Relaxed point defects in TlLu3V4O16 (P-4m2)

Each is one defect in a periodic cell, named by the atoms that it adds and removes. Nearby atoms may have rearranged, and its site needn't be the most stable one. Unless it was free, the lattice is the bulk crystal's, which may come from another functional.

O in place of one Lu atom (Lu11O65Tl4V16, charge -2, atomic moments summing to 0.9 μB), loosely relaxed in r2SCAN:
96
Lattice="7.013 7.013 -6.258 7.013 -7.013 -6.258 -7.013 7.013 -6.258" pbc="T T T"
O 7.01 5.812 -16.772
O 5.693 3.62 -15.177
O 8.323 3.632 -15.17
O 5.655 7.053 -14.632
V 7.006 3.571 -14.083
Lu 3.47 7.019 -14.106
O 3.492 2.205 -13.647
O 10.492 2.188 -13.644
O 3.493 4.852 -13.646
O 3.467 9.208 -13.614
O 7.016 2.231 -13.008
O 6.979 4.854 -12.937
V 3.517 3.528 -12.517
V 10.494 3.516 -12.519
Tl -0.003 6.904 -12.488
V 3.489 10.529 -12.522
O 2.158 0.02 -12.073
O 4.775 0.04 -12.063
O 9.197 -0.006 -12.076
O 11.806 -0.003 -12.103
O 2.213 7.036 -12.091
O 4.819 7.029 -12.107
O 2.27 3.546 -11.424
O 4.849 3.504 -11.414
O 9.163 3.538 -11.418
O 2.18 10.535 -11.407
V 3.466 0.018 -10.958
V 10.508 0.006 -10.974
V 3.516 7.027 -10.977
Lu 7.007 3.465 -10.945
Lu -0.007 10.563 -10.933
O -0.552 1.503 -10.608
O 7.006 1.305 -10.516
O -0.026 5.806 -10.504
O 6.994 -1.39 -10.366
O 6.991 5.607 -10.439
O 0.007 8.492 -10.329
O 0.666 1.738 -10.058
O 3.489 -1.312 -9.889
O 10.52 -1.306 -9.88
O 10.519 1.32 -9.878
O 3.528 5.717 -9.884
O 3.498 8.34 -9.885
O 3.436 1.317 -9.841
Lu 3.527 -3.5 -9.369
Lu 10.488 -3.494 -9.374
V 6.995 -0.004 -9.391
V -0.005 0.063 -9.378
Lu -3.455 3.521 -9.424
Lu 3.464 3.528 -9.425
V 7.013 6.965 -9.419
V -0.007 7.06 -9.396
O 8.323 -3.557 -8.961
O 5.694 -3.601 -8.938
O 5.694 3.431 -8.897
O 8.33 3.445 -8.896
O -1.381 3.495 -8.734
O 1.416 3.662 -8.673
O 5.626 0.068 -8.377
O 8.36 0.063 -8.361
O 5.641 6.951 -8.392
O 1.319 -0.142 -8.305
O -1.369 7.01 -8.317
O 1.359 6.978 -8.334
Lu 3.484 7.026 -7.851
V 7.018 -3.575 -7.818
Lu 3.505 -0.007 -7.831
V 7.012 3.428 -7.812
V -0.004 3.567 -7.777
Lu -3.501 7.042 -7.833
O 3.539 -2.177 -7.392
O 3.592 4.838 -7.361
O 3.508 2.188 -7.345
O -3.549 4.844 -7.345
O 7.076 -4.992 -6.875
O 7.006 -2.143 -6.943
O 7.014 2.14 -6.667
O 0.04 2.209 -6.672
O 7.004 4.765 -6.704
O -0.072 4.849 -6.594
Tl 6.986 6.958 -6.406
V 3.514 3.52 -6.269
Tl -0.023 7.021 -6.3
Tl 0.01 0.036 -6.245
O 2.204 -0.017 -5.813
O 4.802 0.037 -5.836
O 4.732 -3.5 -5.172
O -2.211 3.498 -5.159
O 2.196 3.548 -5.173
O 4.819 3.507 -5.146
V 3.516 0.009 -4.701
Lu -0.006 3.492 -4.654
O 0.01 1.305 -4.209
O 3.53 -1.299 -3.605
O 3.503 1.331 -3.619
O 1.373 -0.103 -2.146

O in place of one V atom (Lu12O65Tl4V15, charge +1), loosely relaxed in r2SCAN:
96
Lattice="7.013 7.013 -6.258 7.013 -7.013 -6.258 -7.013 7.013 -6.258" pbc="T T T"
O 6.867 5.967 -16.668
O 6.131 6.924 -15.975
O 5.682 3.523 -15.17
O 8.303 3.571 -15.197
O 5.754 6.486 -14.756
V 7.004 3.512 -14.076
Lu 3.484 6.997 -14.133
O 3.515 2.184 -13.621
O 10.487 2.203 -13.645
O 3.483 4.806 -13.641
O 3.543 9.194 -13.612
O 7.024 2.187 -12.98
O 7.045 4.784 -12.926
V 3.507 3.5 -12.523
V 10.52 3.504 -12.524
V 3.497 10.519 -12.517
O 4.832 6.992 -12.199
O 2.171 0.028 -12.069
O 4.786 -0.032 -12.075
O 9.179 0.03 -12.096
O 11.786 0.023 -12.119
O 2.22 7.011 -12.094
O 2.195 3.496 -11.407
O 4.825 3.503 -11.424
O 9.226 3.482 -11.394
O 2.167 10.534 -11.43
V 3.477 0.004 -10.956
V 10.492 0.006 -10.987
V 3.553 7.014 -11.01
Lu 7.026 3.494 -10.94
Lu 0.017 3.628 -10.922
Lu -0.033 10.55 -10.9
O -0.01 5.726 -10.518
O 7.022 -1.38 -10.445
O 7.006 1.336 -10.432
O 7.024 5.638 -10.447
O -0.001 8.431 -10.408
O 10.47 -1.327 -9.916
O 3.513 1.319 -9.861
O 3.547 5.706 -9.912
O 3.544 8.331 -9.921
O 3.431 -1.298 -9.841
O 10.556 1.294 -9.846
V 7.014 -0.024 -9.401
Lu 3.527 3.517 -9.395
Lu 10.52 3.498 -9.393
V 7.022 6.992 -9.411
V 0 7.054 -9.404
Lu 3.487 10.522 -9.391
O 0.602 1.144 -9.154
O -1.292 3.45 -8.982
O 8.306 -3.603 -8.863
O 5.709 3.517 -8.889
O 8.334 3.487 -8.875
O 1.324 3.562 -8.928
O 5.689 -3.583 -8.849
O 5.657 -0.028 -8.356
O 1.364 7.01 -8.387
O 5.669 7.002 -8.351
O 8.361 -0.011 -8.332
O 1.213 0.34 -8.329
O -1.346 7.021 -8.348
Lu 3.546 0.005 -7.857
Lu 3.514 7.022 -7.865
V 7.003 -3.609 -7.764
V -0.009 3.473 -7.836
V 7.016 3.506 -7.791
Lu -3.512 7.006 -7.85
O 3.487 -2.186 -7.361
O 3.493 2.201 -7.372
O -3.503 4.808 -7.379
O 3.491 4.828 -7.371
O 7.026 -2.25 -6.721
O -0.06 2.216 -6.665
O 6.995 2.193 -6.685
O -0.045 4.793 -6.742
O 7.019 4.8 -6.621
O 7.011 -4.858 -6.502
Tl 0.013 -0.009 -6.312
Tl 7.025 -0.001 -6.283
V 3.487 3.516 -6.265
Tl -0.027 6.997 -6.27
Tl 6.997 6.979 -6.319
O 2.228 -0.032 -5.893
O 4.83 0.012 -5.843
O 4.839 -3.524 -5.182
O 2.169 3.505 -5.164
O 4.8 3.524 -5.156
O -2.223 3.544 -5.127
V 3.512 -0.008 -4.732
Lu -0.025 3.476 -4.679
O 0 1.329 -4.197
O 3.528 -1.324 -3.64
O 3.493 1.306 -3.638
Lu 3.484 3.496 -3.139
O 1.358 -0.013 -2.093

O in place of one V atom (Lu12O65Tl4V15, charge +3), loosely relaxed in r2SCAN:
96
Lattice="7.013 7.013 -6.258 7.013 -7.013 -6.258 -7.013 7.013 -6.258" pbc="T T T"
O 6.941 6.046 -16.625
O 6.128 6.895 -15.995
O 8.292 3.548 -15.201
O 5.688 3.623 -15.211
O 5.867 6.566 -14.768
V 6.994 3.552 -14.086
Lu 3.46 7.014 -14.113
O 3.537 2.194 -13.628
O 10.491 2.188 -13.646
O 3.474 4.818 -13.637
O 3.538 9.204 -13.619
O 6.959 2.227 -13.001
O 7.068 4.83 -12.937
Tl 6.993 0.021 -12.512
V 3.492 3.507 -12.524
V 10.493 3.487 -12.526
Tl 0.017 7.023 -12.521
V 3.486 10.525 -12.52
Tl 7.015 6.961 -12.37
O 4.83 6.98 -12.201
O 4.805 -0.092 -12.089
O 9.184 0.018 -12.075
O 11.809 -0.017 -12.109
O 2.209 7.025 -12.099
O 2.172 0.075 -12.031
O 2.18 3.476 -11.403
O 4.81 3.538 -11.421
O 9.194 3.455 -11.4
O 2.169 10.519 -11.415
V 3.507 -0.002 -10.957
V 10.508 0 -10.98
Lu -0.036 3.627 -10.982
V 3.538 7.01 -11.007
Lu 7.005 3.479 -10.933
Lu -0.028 10.476 -10.925
O 6.984 1.329 -10.45
O 7.035 -1.376 -10.446
O 7.036 5.623 -10.387
O 0.081 5.665 -10.425
O -0.04 8.373 -10.447
O 10.521 -1.319 -9.886
O 3.631 1.31 -9.868
O 3.5 5.705 -9.91
O 3.541 8.321 -9.923
O 3.391 -1.283 -9.809
O 10.601 1.289 -9.845
V 7.038 -0.022 -9.404
O 1.02 1.257 -9.352
Lu 3.551 3.509 -9.41
Lu 10.476 3.502 -9.4
V -0.005 7.033 -9.378
V 7.01 7 -9.382
Lu 3.48 10.517 -9.394
O 1.268 3.182 -8.965
O -1.335 3.487 -8.965
O 5.69 -3.561 -8.866
O 8.298 -3.589 -8.862
O 5.698 3.54 -8.878
O 8.307 3.489 -8.872
O 8.39 0.012 -8.36
O 1.291 0.524 -8.391
O -1.363 6.983 -8.353
O 5.641 7.002 -8.365
O 5.718 -0.045 -8.305
O 1.333 7.073 -8.328
Lu 3.482 7.011 -7.86
V 6.993 -3.58 -7.77
Lu 3.638 -0.023 -7.828
V -0.084 3.444 -7.811
V 7.004 3.529 -7.779
Lu -3.508 7.01 -7.847
O 3.466 -2.201 -7.359
O 3.5 2.174 -7.372
O -3.545 4.815 -7.378
O 3.385 4.793 -7.413
O 0.041 4.769 -6.768
O 7.009 -2.226 -6.708
O -0.155 2.143 -6.731
O 6.982 2.207 -6.688
O 7.025 4.817 -6.588
O 6.982 -4.84 -6.525
Tl 7.007 6.998 -6.388
V 3.463 3.497 -6.275
O 2.191 0 -5.938
O 4.819 -0.037 -5.807
O 4.805 -3.519 -5.169
O 2.151 3.456 -5.167
O 4.788 3.551 -5.184
O -2.212 3.565 -5.149
V 3.471 -0.008 -4.735
Lu -0.03 3.492 -4.645
O -0.006 1.33 -4.192
O 3.45 -1.313 -3.642
O 3.487 1.302 -3.646
Lu 3.479 3.497 -3.14
O 1.346 0.023 -2.07

O in place of one V atom (Lu12O65Tl4V15, charge -1), loosely relaxed in r2SCAN:
96
Lattice="7.013 7.013 -6.258 7.013 -7.013 -6.258 -7.013 7.013 -6.258" pbc="T T T"
Tl 7.052 6.96 -18.676
O 7.158 5.661 -17.044
Lu 3.513 3.514 -15.646
O 8.336 3.545 -15.2
O 5.697 3.574 -15.194
O 5.665 7.142 -14.243
V 7.02 3.522 -14.105
Lu 3.55 7.018 -14.056
O 3.557 2.198 -13.647
O 10.51 2.212 -13.609
O 3.454 4.812 -13.612
O 3.501 9.22 -13.602
O 6.999 2.199 -12.993
O 7.076 4.772 -12.952
Tl 6.962 7.045 -12.611
Tl 7.052 0.035 -12.514
V 3.499 3.498 -12.523
O 4.896 -0.04 -12.106
O 2.333 0.093 -12.106
O 11.792 0.054 -12.086
O 2.119 7.008 -12.104
O 9.217 -0.009 -12.036
O 4.705 6.98 -11.932
O 2.192 3.464 -11.403
O 4.818 3.549 -11.437
O 9.225 3.49 -11.422
O 2.206 10.513 -11.434
V 3.598 0.014 -10.982
Lu 7.018 3.475 -10.969
Lu 0.004 10.562 -10.977
V 10.544 0.007 -10.929
Lu 0.015 3.531 -10.878
V 3.371 7.011 -10.907
O 7.002 1.297 -10.471
O -0.018 5.673 -10.478
O 7.01 -1.424 -10.357
O 7.01 5.601 -10.406
O -0.007 8.393 -10.389
O 0.285 1.284 -10.282
O 3.504 -1.297 -9.865
O 3.625 1.33 -9.884
O 10.591 -1.316 -9.841
O 10.573 1.323 -9.834
O 3.379 5.69 -9.815
O 3.392 8.341 -9.822
Lu 3.502 -3.5 -9.391
V 7.025 -0.037 -9.381
O 0.262 0.261 -9.385
Lu -3.5 3.503 -9.384
Lu 3.513 3.514 -9.388
V -0.039 7.024 -9.393
V 6.967 6.969 -9.387
O 5.689 3.391 -8.962
O 8.34 3.403 -8.953
O 5.695 -3.595 -8.858
O 8.326 -3.607 -8.861
O -1.3 3.504 -8.907
O 1.329 3.607 -8.891
O 1.29 0.327 -8.502
O 8.4 -0.006 -8.396
O -1.431 7.011 -8.427
O 5.59 7.003 -8.387
O 5.679 -0.025 -8.288
O 1.29 7.008 -8.296
Lu 3.534 0.014 -7.896
V 7.009 3.377 -7.868
Lu -3.551 7.018 -7.861
V 7.012 -3.607 -7.768
V 0.013 3.59 -7.792
Lu 3.471 7.018 -7.806
O 3.506 -2.173 -7.369
O 3.468 2.191 -7.371
O -3.505 4.827 -7.385
O 3.542 4.818 -7.341
O 6.974 4.707 -6.838
O 7.018 -2.267 -6.695
O 7.007 2.122 -6.676
O 0.084 2.327 -6.662
O -0.032 4.892 -6.674
O 7.005 -4.878 -6.583
V 3.524 -3.489 -6.258
Tl 6.968 -0.043 -6.257
V -3.491 3.523 -6.259
V 3.497 3.5 -6.253
O 2.133 -0.005 -5.936
O 4.743 0.003 -5.817
O 4.811 3.457 -5.163
O 4.839 -3.498 -5.147
O -2.188 3.509 -5.13
O 2.197 3.555 -5.129
V 3.401 -0.001 -4.747
Lu 0.004 3.466 -4.655
O -0.004 1.301 -4.204
O 3.408 -1.317 -3.658
O 3.399 1.314 -3.654
O 1.289 -0.01 -2.038

O in place of one V atom (Lu12O65Tl4V15, charge -3), loosely relaxed in r2SCAN:
96
Lattice="7.013 7.013 -6.258 7.013 -7.013 -6.258 -7.013 7.013 -6.258" pbc="T T T"
O 6.637 5.648 -16.574
O 5.775 6.642 -16.004
Lu 10.489 3.511 -15.642
Lu 3.51 10.485 -15.643
O 8.297 3.51 -15.159
O 5.648 3.368 -15.104
O 5.502 6.382 -14.632
Lu 3.449 6.963 -14.087
V 6.99 3.431 -14.043
O 10.502 2.193 -13.664
O 3.439 2.153 -13.568
O 3.453 4.773 -13.623
O 3.48 9.169 -13.598
O 7.07 2.131 -12.923
O 6.964 4.682 -12.892
V 3.503 3.487 -12.496
V 10.491 3.471 -12.511
Tl 0.024 7.068 -12.491
V 3.469 10.498 -12.511
O 11.785 -0.075 -12.163
Tl 0.076 0.079 -12.21
O 4.873 6.992 -12.156
O 2.35 -0.174 -12.078
O 4.9 -0.003 -12.057
O 2.255 6.993 -12.051
O 9.259 0.07 -12.042
O 4.828 3.479 -11.398
O 9.202 3.457 -11.367
O 2.215 3.587 -11.392
O 2.155 10.557 -11.398
Lu -0.001 3.474 -11.007
V 3.608 7.006 -10.985
V 3.592 -0.028 -10.926
V 10.583 -0.048 -10.934
Lu 7.011 3.571 -10.896
Lu -0.054 10.576 -10.873
O 0.271 1.477 -10.732
O 7.052 -1.31 -10.465
O 7.036 1.424 -10.368
O 0.04 5.681 -10.378
O 7.071 5.688 -10.418
O 0.024 8.393 -10.444
O 10.318 -1.384 -9.894
O 3.54 1.333 -9.89
O 3.578 5.696 -9.88
O 3.566 8.345 -9.921
O 3.589 -1.332 -9.82
O 10.578 1.264 -9.809
V 7.009 0.035 -9.385
Lu 3.506 3.497 -9.382
V 0.039 7.04 -9.371
O 8.31 -3.417 -8.962
O 5.649 -3.349 -8.981
O -1.321 3.508 -8.963
O 1.338 3.522 -8.887
O 5.697 3.592 -8.866
O 8.344 3.55 -8.84
O 5.643 0.017 -8.395
O 5.669 7.014 -8.398
O 8.323 0.031 -8.266
O -1.321 7.033 -8.334
O 1.407 7.037 -8.333
O 1.441 -0.012 -8.227
V 6.972 -3.36 -7.886
V -0.016 3.526 -7.854
Lu 3.444 -0.004 -7.794
V 7.013 3.597 -7.765
Lu -3.494 6.978 -7.809
Lu 3.576 7.008 -7.841
O 3.555 2.204 -7.367
O -3.47 4.773 -7.374
O 3.46 4.818 -7.357
O 3.48 -2.211 -7.313
O 6.916 -4.704 -6.905
O 7.004 -2.114 -6.67
Tl 0.052 -0.029 -6.729
O -0.098 2.265 -6.71
O 6.985 2.27 -6.667
O -0.018 4.832 -6.72
O 7.033 4.884 -6.631
V 3.492 3.5 -6.258
Tl 0.071 6.99 -6.241
O 4.865 0.007 -5.828
O 2.263 0.003 -5.672
O 4.798 -3.548 -5.175
O 2.16 3.44 -5.19
O -2.23 3.5 -5.169
O 4.783 3.504 -5.123
V 3.59 -0.016 -4.652
Lu -0.03 3.506 -4.71
O 0.017 1.422 -4.129
O 3.583 -1.358 -3.575
O 3.569 1.303 -3.549
V 0.046 0.041 -3.129
Lu 3.465 3.473 -3.112
O 1.388 0.02 -2.045

O in place of one V atom (Lu12O65Tl4V15, charge +2, atomic moments summing to 0.8 μB), loosely relaxed in r2SCAN:
96
Lattice="7.013 7.013 -6.258 7.013 -7.013 -6.258 -7.013 7.013 -6.258" pbc="T T T"
O 6.788 5.917 -16.67
O 5.991 6.798 -16.012
Lu 10.504 3.515 -15.643
O 5.682 3.567 -15.171
O 8.297 3.603 -15.195
O 5.761 6.487 -14.743
V 7.001 3.557 -14.074
Lu 3.474 7.005 -14.118
O 3.524 2.185 -13.618
O 10.482 2.21 -13.644
O 3.468 4.81 -13.635
O 3.533 9.2 -13.608
O 7.012 2.224 -12.996
O 7.058 4.835 -12.914
V 3.501 3.503 -12.52
V 10.513 3.507 -12.518
V 3.499 10.524 -12.514
Tl 7.006 6.986 -12.41
O 4.826 7.005 -12.196
O 4.803 -0.052 -12.091
O 9.17 0.034 -12.087
O 11.778 0.019 -12.123
O 2.211 7.016 -12.09
O 2.168 0.031 -12.019
O 2.193 3.48 -11.397
O 4.823 3.528 -11.425
O 9.216 3.479 -11.391
O 2.174 10.551 -11.42
V 3.513 0.005 -10.955
V 10.487 0.005 -10.982
V 3.539 7.023 -11.002
Lu 7.02 3.478 -10.931
Lu 0.003 3.662 -10.937
Lu -0.03 10.524 -10.914
O 6.996 1.318 -10.458
O -0.015 5.743 -10.519
O 7.03 -1.392 -10.41
O 7.022 5.624 -10.383
O -0.002 8.431 -10.401
O 10.467 -1.327 -9.909
O 3.583 1.323 -9.862
O 3.53 5.718 -9.905
O 3.52 8.334 -9.915
O 3.464 -1.282 -9.815
O 10.566 1.291 -9.842
V 7.044 -0.024 -9.4
O 0.931 1.059 -9.444
Lu 3.532 3.53 -9.394
Lu 10.514 3.495 -9.391
V 7.008 7 -9.378
V -0.016 7.061 -9.393
O -1.284 3.421 -8.981
O 8.301 -3.616 -8.86
O 5.71 3.506 -8.882
O 8.327 3.478 -8.872
O 1.309 3.553 -8.927
O 5.692 -3.585 -8.846
O 1.29 0.281 -8.561
O 8.392 0.013 -8.354
O -1.371 7.019 -8.36
O 1.335 7.006 -8.358
O 5.642 7.025 -8.355
O 5.723 -0.022 -8.294
Lu 3.482 7.025 -7.856
V 7.002 -3.605 -7.758
Lu 3.651 0.006 -7.829
V -0.009 3.486 -7.826
V 7.016 3.507 -7.784
Lu -3.517 7.007 -7.845
O 3.491 -2.179 -7.351
O 3.48 2.198 -7.379
O -3.499 4.81 -7.383
O 3.485 4.826 -7.371
O 0.007 2.143 -6.755
O 7.029 -2.236 -6.725
O 6.998 2.197 -6.672
O -0.056 4.784 -6.709
O 7.019 4.807 -6.619
O 7.002 -4.849 -6.489
Tl 7.028 0.007 -6.271
V 3.483 3.511 -6.265
Tl -0.024 7.013 -6.271
Tl 6.984 6.986 -6.343
O 2.189 -0.004 -5.954
O 4.804 0.016 -5.807
O 4.828 -3.512 -5.171
O 2.165 3.501 -5.163
O 4.795 3.513 -5.156
O -2.21 3.528 -5.133
V 3.456 -0.003 -4.738
Lu -0.019 3.484 -4.665
O -0.004 1.325 -4.195
O 3.463 -1.315 -3.65
O 3.446 1.302 -3.641
Lu 3.478 3.498 -3.135
O 1.339 0.011 -2.059

O in place of one V atom (Lu12O65Tl4V15, charge -2, atomic moments summing to 0.9 μB), loosely relaxed in r2SCAN:
96
Lattice="7.013 7.013 -6.258 7.013 -7.013 -6.258 -7.013 7.013 -6.258" pbc="T T T"
O 6.798 5.644 -16.419
O 5.874 6.525 -15.988
Lu 10.506 3.513 -15.637
Lu 3.513 10.495 -15.644
O 8.31 3.44 -15.169
O 5.669 3.383 -15.135
O 5.578 6.41 -14.678
V 7.001 3.405 -14.052
Lu 3.431 6.987 -14.109
O 10.524 2.186 -13.651
O 3.461 2.176 -13.584
O 3.493 4.801 -13.625
O 3.498 9.177 -13.61
O 7.038 2.11 -12.925
O 6.989 4.661 -12.915
V 3.51 3.5 -12.503
V 10.494 3.479 -12.512
Tl 0.041 7.066 -12.507
V 3.479 10.499 -12.509
Tl 0.027 0.073 -12.336
O 4.906 7.003 -12.192
O 2.301 -0.103 -12.086
O 11.71 -0.108 -12.12
O 9.159 0.083 -12.085
O 2.284 7.007 -12.055
O 4.85 -0.007 -12.035
O 4.825 3.476 -11.396
O 9.203 3.46 -11.37
O 2.209 3.55 -11.404
O 2.16 10.53 -11.402
V 10.458 -0.025 -10.971
Lu -0.001 3.422 -11
V 3.64 7.01 -10.999
V 3.529 -0.017 -10.917
Lu 7.012 3.575 -10.902
Lu -0.031 10.488 -10.885
O 0.045 1.363 -10.741
O 7.037 -1.284 -10.479
O 7.048 5.724 -10.463
O 0.022 8.337 -10.494
O 0.033 5.614 -10.354
O 7.008 1.448 -10.342
O 10.335 -1.354 -9.897
O 3.475 1.327 -9.86
O 3.609 5.696 -9.907
O 3.611 8.337 -9.926
O 3.475 -1.328 -9.819
O 10.551 1.271 -9.83
V 6.977 0.05 -9.385
Lu 3.5 3.495 -9.383
V 0.048 6.995 -9.387
O 8.326 -3.376 -8.973
O 5.666 -3.348 -8.967
O -1.322 3.466 -8.957
O 1.328 3.448 -8.91
O 5.697 3.635 -8.861
O 8.337 3.594 -8.842
O 5.593 0.006 -8.428
O 1.432 7.028 -8.399
O 8.302 0.04 -8.256
O -1.298 7.018 -8.319
O 5.699 7.011 -8.347
O 1.353 0.038 -8.104
V 7 -3.339 -7.882
V -0.013 3.504 -7.852
Lu 3.569 7.009 -7.861
Lu 3.402 0 -7.78
V 7.011 3.629 -7.766
Lu -3.479 6.993 -7.806
O 3.585 2.209 -7.353
O -3.487 4.786 -7.354
O 3.438 4.82 -7.377
O 3.466 -2.211 -7.326
O 6.998 -4.682 -6.892
O 7.025 -2.103 -6.661
O -0.108 2.276 -6.684
O 6.987 2.286 -6.694
O 0.009 4.833 -6.74
O 7.029 4.9 -6.588
Tl 0.064 -0.031 -6.524
V 3.508 3.516 -6.261
Tl -0.009 6.979 -6.259
O 4.902 -0.002 -5.846
O 2.322 0.003 -5.641
O 4.803 -3.517 -5.182
O 2.182 3.439 -5.188
O -2.224 3.524 -5.16
O 4.808 3.563 -5.128
Lu -0.016 3.539 -4.71
V 3.655 -0.015 -4.638
O 0.015 1.439 -4.115
O 3.62 -1.35 -3.552
O 3.62 1.312 -3.543
V 0.049 0.052 -3.13
Lu 3.478 3.479 -3.121
O 1.404 0.01 -2.076

O in place of one Tl atom (Lu12O65Tl3V16, charge +1, atomic moments summing to 1.7 μB), loosely relaxed in r2SCAN:
96
Lattice="7.013 7.013 -6.258 7.013 -7.013 -6.258 -7.013 7.013 -6.258" pbc="T T T"
O 7.035 5.662 -16.726
O 5.702 3.623 -15.18
O 8.318 3.572 -15.161
O 5.618 6.978 -14.697
V 7.005 3.569 -14.071
Lu 3.474 6.997 -14.085
O 3.502 2.192 -13.653
O 10.502 2.181 -13.624
O 3.482 4.808 -13.613
O 3.515 9.188 -13.631
O 6.997 2.242 -12.987
O 7.015 4.843 -12.894
Tl 6.973 0.029 -12.497
V 3.479 3.487 -12.524
V 10.521 3.498 -12.524
Tl 0.02 7.018 -12.512
V 3.5 10.499 -12.528
O 2.272 0.015 -12.087
O 4.853 -0.019 -12.085
O 9.105 -0.006 -12.129
O 4.855 7.005 -12.118
O 11.66 -0.12 -12.042
O 2.244 7.001 -11.995
O 2.138 3.494 -11.446
O 4.792 3.486 -11.425
O 9.207 3.529 -11.423
O 2.201 10.466 -11.401
V 3.511 -0.006 -10.973
Lu -0.004 10.542 -11.032
V 10.386 -0.029 -10.948
Lu 7 3.464 -10.914
Lu -0.013 3.599 -10.86
V 3.596 7.002 -10.936
O -0.017 5.75 -10.548
O 7.041 -1.427 -10.365
O 7.033 1.297 -10.444
O -0.023 1.441 -10.377
O -0.023 8.454 -10.352
O 6.852 5.625 -10.275
O 3.457 -1.335 -9.868
O 3.464 1.312 -9.858
O 10.464 1.305 -9.871
O 10.38 -1.335 -9.835
O 3.661 5.703 -9.818
O 3.666 8.309 -9.829
V -0.019 0.036 -9.434
V 7 -0.044 -9.369
Lu 3.523 3.473 -9.389
Lu 10.483 3.499 -9.394
V 0.019 7.059 -9.402
Lu -3.472 10.513 -9.401
Lu 3.454 10.531 -9.409
O 5.688 -3.54 -8.958
O 8.313 -3.603 -8.918
O 5.679 3.415 -8.933
O 8.323 3.475 -8.946
O -1.317 3.556 -8.923
O 1.302 3.579 -8.922
O 5.617 -0.043 -8.387
O 1.404 7.01 -8.42
O 1.297 0.008 -8.334
O -1.293 6.998 -8.306
O 8.312 -0.031 -8.237
O 5.841 7.489 -8.026
V 6.981 -3.571 -7.906
Lu 3.483 -0.011 -7.865
V 7.004 3.443 -7.825
V -0.006 3.533 -7.821
Lu -3.436 6.993 -7.79
Lu 3.458 6.992 -7.786
O 3.529 -2.209 -7.374
O 3.478 2.178 -7.359
O -3.518 4.794 -7.376
O 3.488 4.802 -7.367
O 6.568 -6.345 -6.815
O 7.002 -2.346 -6.759
O 6.975 4.735 -6.784
O 6.931 -5.031 -6.692
O -0.004 2.203 -6.731
O 7.022 2.151 -6.653
O 0.001 4.815 -6.686
Tl 0.02 0.002 -6.313
V 3.498 3.492 -6.261
O 4.835 -0.011 -5.869
O 2.206 -0.038 -5.792
O 4.848 -3.557 -5.187
O -2.192 3.495 -5.176
O 2.189 3.483 -5.15
O 4.806 3.503 -5.153
Lu 0 3.493 -4.758
V 3.553 -0.015 -4.709
O 0.028 1.31 -4.218
O 3.614 -1.332 -3.624
O 3.598 1.308 -3.632
V 0.097 0.009 -3.131
O 1.518 -0.007 -2.311

O in place of one Tl atom (Lu12O65Tl3V16, charge -1), loosely relaxed in r2SCAN:
96
Lattice="7.013 7.013 -6.258 7.013 -7.013 -6.258 -7.013 7.013 -6.258" pbc="T T T"
O 7.017 5.637 -16.643
Lu 10.473 3.527 -15.66
V 6.991 7.024 -15.709
O 5.683 3.532 -15.141
O 8.326 3.521 -15.136
O 5.62 7.014 -14.636
V 7.002 3.532 -14.061
Lu 3.504 7.004 -14.101
O 3.489 2.192 -13.65
O 10.496 2.201 -13.616
O 3.483 4.813 -13.599
O 3.484 9.194 -13.614
O 7.005 2.218 -12.952
O 6.997 4.814 -12.899
Tl 6.987 0.017 -12.505
V 3.472 3.487 -12.521
V 10.507 3.513 -12.516
Tl 0.016 7.002 -12.499
V 3.494 10.514 -12.526
O 2.282 0.024 -12.124
O 4.846 -0.016 -12.082
O 9.122 -0.013 -12.145
O 4.837 7.032 -12.095
O 11.663 -0.044 -11.995
O 2.227 6.99 -11.992
O 2.137 3.5 -11.443
O 4.783 3.476 -11.416
O 9.186 3.543 -11.422
O 2.201 10.494 -11.395
V 3.492 0.001 -10.984
Lu -0.004 10.594 -10.995
V 10.394 -0.022 -10.937
Lu -0.035 3.495 -10.872
Lu 6.987 3.482 -10.91
V 3.575 7.011 -10.925
O -0.016 5.702 -10.509
O 7.057 -1.405 -10.392
O 7.034 1.317 -10.424
O 0.016 1.43 -10.359
O -0.006 8.434 -10.366
O 6.788 5.649 -10.349
O 3.451 -1.332 -9.878
O 3.461 1.323 -9.866
O 10.411 -1.346 -9.826
O 10.426 1.315 -9.843
O 3.664 5.708 -9.812
O 3.635 8.328 -9.833
V 7.006 -0.036 -9.369
Lu 3.511 3.481 -9.385
Lu 10.482 3.49 -9.392
V 0.038 7.04 -9.407
Lu -3.48 10.513 -9.397
O 5.689 -3.494 -8.993
O 8.319 -3.609 -8.895
O 5.666 3.424 -8.923
O 8.316 3.508 -8.949
O -1.331 3.551 -8.898
O 1.307 3.591 -8.912
O 5.618 -0.049 -8.395
O 1.431 7.004 -8.434
O 1.317 -0.008 -8.316
O -1.278 7.005 -8.3
O 8.317 -0.041 -8.246
O 5.842 7.371 -8.077
V 6.967 -3.542 -7.892
Lu 3.46 -0.005 -7.875
V 7.001 3.448 -7.821
V -0.005 3.533 -7.821
Lu -3.429 6.998 -7.807
Lu 3.508 7.006 -7.743
O 3.536 -2.198 -7.373
O 3.47 2.184 -7.358
O -3.513 4.801 -7.384
O 3.501 4.804 -7.356
O 6.721 -4.938 -6.753
O 6.972 4.742 -6.784
O 6.988 -2.303 -6.738
O 0.01 2.219 -6.711
O 7.036 2.156 -6.656
O 0.002 4.817 -6.683
Tl 0.007 0.002 -6.363
V 3.5 3.494 -6.254
O 4.826 0.024 -5.89
O 2.2 -0.06 -5.773
O 4.809 -3.532 -5.159
O -2.188 3.502 -5.192
O 4.808 3.49 -5.15
O 2.19 3.496 -5.143
V 3.56 -0.017 -4.713
Lu 0 3.491 -4.739
O 0.064 1.32 -4.211
O 3.691 -1.348 -3.661
O 3.6 1.308 -3.631
V 0.107 -0.011 -3.147
O 1.586 -0.166 -2.44
O -0.261 0.68 -0.711
